Relaxed surfaces of Mo3NbO11 (R3m)

Miller indices refer to the conventional cell with roughly a = 5.7 Å, c = 25.6 Å. A slab's termination, or an adsorbate's site, needn't be the most stable one. Unless it was free, the lattice is the bulk crystal's, which may come from another functional.

A (0001) slab (3 Mo, 1 Nb and 11 O atoms, net moment 0.7 μB), relaxed in RPBE with the first 9 atoms held:
15
Lattice="5.6062 0 0 -2.8031 4.8551 0 0 0 24.0842" pbc="T T F"
O 0 0 6.117
Mo 0 0 7.819
O 0 1.675 8.485
O -1.352 4.018 8.485
O 1.352 4.018 8.485
Nb 0 3.237 9.807
O 2.803 0.027 10.834
O 1.425 2.414 10.834
O 4.181 2.414 10.834
Mo 2.803 1.618 11.831
O 1.458 0.842 13.118
O 4.149 0.842 13.118
O 2.803 3.172 13.118
Mo 0 0 13.78
O 0 0 15.482

A (0001) slab with H added as an adsorbate (1 H, 9 Mo, 3 Nb and 33 O atoms, net moment 1.5 μB), relaxed in RPBE with the first 27 atoms held:
46
Lattice="0 9.7103 0 -8.4094 4.8551 0 0 0 24.0842" pbc="T T F"
O 0 0 6.117
O -2.803 4.855 6.117
O -5.606 9.71 6.117
Mo 0 0 7.819
Mo -2.803 4.855 7.819
Mo -5.606 9.71 7.819
O 0 1.675 8.485
O -6.959 4.018 8.485
O -4.254 4.018 8.485
O -1.352 4.018 8.485
O -2.803 6.53 8.485
O -7.057 8.873 8.485
O -4.155 8.873 8.485
O -1.451 8.873 8.485
O -5.606 11.386 8.485
Nb -5.606 3.237 9.807
Nb 0 3.237 9.807
Nb -2.803 8.092 9.807
O -4.181 2.414 10.834
O -1.425 2.414 10.834
O -5.606 4.883 10.834
O 0 4.883 10.834
O -6.984 7.269 10.834
O -4.228 7.269 10.834
O -1.378 7.269 10.834
O -2.803 9.738 10.834
O -7.032 12.124 10.834
Mo -2.787 1.628 11.809
Mo -5.606 6.457 11.809
Mo -0.013 6.482 11.81
O -2.816 3.172 13.125
O -6.952 5.722 13.134
O -4.252 5.715 13.133
O -1.328 5.684 13.132
O -5.612 8.091 13.141
O -7.015 10.514 13.143
O -1.462 10.541 13.124
O -8.386 12.882 13.133
O -4.187 10.532 13.173
Mo -8.405 4.858 13.783
Mo -2.8 4.856 13.783
Mo -5.601 9.712 13.821
O -8.407 4.869 15.493
O -2.794 4.852 15.493
O -5.557 9.738 15.708
H -6.2 9.276 16.273

A (0001) slab with H added as an adsorbate (1 H, 9 Mo, 3 Nb and 33 O atoms, net moment 1.7 μB), relaxed in RPBE with the first 27 atoms held:
46
Lattice="0 9.7103 0 -8.4094 4.8551 0 0 0 24.0842" pbc="T T F"
O 0 0 6.117
O -2.803 4.855 6.117
O -5.606 9.71 6.117
Mo 0 0 7.819
Mo -2.803 4.855 7.819
Mo -5.606 9.71 7.819
O 0 1.675 8.485
O -6.959 4.018 8.485
O -4.254 4.018 8.485
O -1.352 4.018 8.485
O -2.803 6.53 8.485
O -7.057 8.873 8.485
O -4.155 8.873 8.485
O -1.451 8.873 8.485
O -5.606 11.386 8.485
Nb -5.606 3.237 9.807
Nb 0 3.237 9.807
Nb -2.803 8.092 9.807
O -4.181 2.414 10.834
O -1.425 2.414 10.834
O -5.606 4.883 10.834
O 0 4.883 10.834
O -6.984 7.269 10.834
O -4.228 7.269 10.834
O -1.378 7.269 10.834
O -2.803 9.738 10.834
O -7.032 12.124 10.834
Mo -2.818 1.627 11.808
Mo -5.592 6.482 11.808
Mo 0 6.457 11.808
O -1.4 0.808 13.144
O -2.782 3.168 13.132
O -7.01 5.663 13.144
O -4.274 5.681 13.132
O -1.353 5.717 13.132
O -5.627 8.023 13.132
O 0 8.094 13.144
O -4.135 10.536 13.132
O -7.057 10.572 13.132
Mo 0 0 13.837
Mo -2.803 4.855 13.784
Mo -5.606 9.71 13.784
O -2.803 4.855 15.495
O -5.606 9.71 15.495
O 0 0 15.687
H 0 0 16.651

A (0001) slab (9 Mo, 3 Nb and 33 O atoms, net moment 2 μB), relaxed in RPBE with the first 27 atoms held:
45
Lattice="0 9.7103 0 -8.4094 4.8551 0 0 0 24.0842" pbc="T T F"
O 0 0 6.117
O -2.803 4.855 6.117
O -5.606 9.71 6.117
Mo 0 0 7.819
Mo -2.803 4.855 7.819
Mo -5.606 9.71 7.819
O 0 1.675 8.485
O -6.959 4.018 8.485
O -4.254 4.018 8.485
O -1.352 4.018 8.485
O -2.803 6.53 8.485
O -7.057 8.873 8.485
O -4.155 8.873 8.485
O -1.451 8.873 8.485
O -5.606 11.386 8.485
Nb -5.606 3.237 9.807
Nb 0 3.237 9.807
Nb -2.803 8.092 9.807
O -4.181 2.414 10.834
O -1.425 2.414 10.834
O -5.606 4.883 10.834
O 0 4.883 10.834
O -6.984 7.269 10.834
O -4.228 7.269 10.834
O -1.378 7.269 10.834
O -2.803 9.738 10.834
O -7.032 12.124 10.834
Mo -2.803 1.619 11.83
Mo -5.606 6.474 11.83
Mo 0 6.473 11.83
O -1.455 0.842 13.114
O -2.802 3.174 13.114
O -6.952 5.698 13.117
O -4.259 5.697 13.116
O -1.345 5.697 13.117
O -5.606 8.029 13.116
O -7.063 10.551 13.116
O -4.148 10.553 13.118
O -8.408 12.884 13.116
Mo 0.001 0.001 13.779
Mo -2.802 4.855 13.779
Mo -5.606 9.711 13.778
O -0.001 0 15.48
O -2.803 4.854 15.48
O -5.607 9.71 15.48
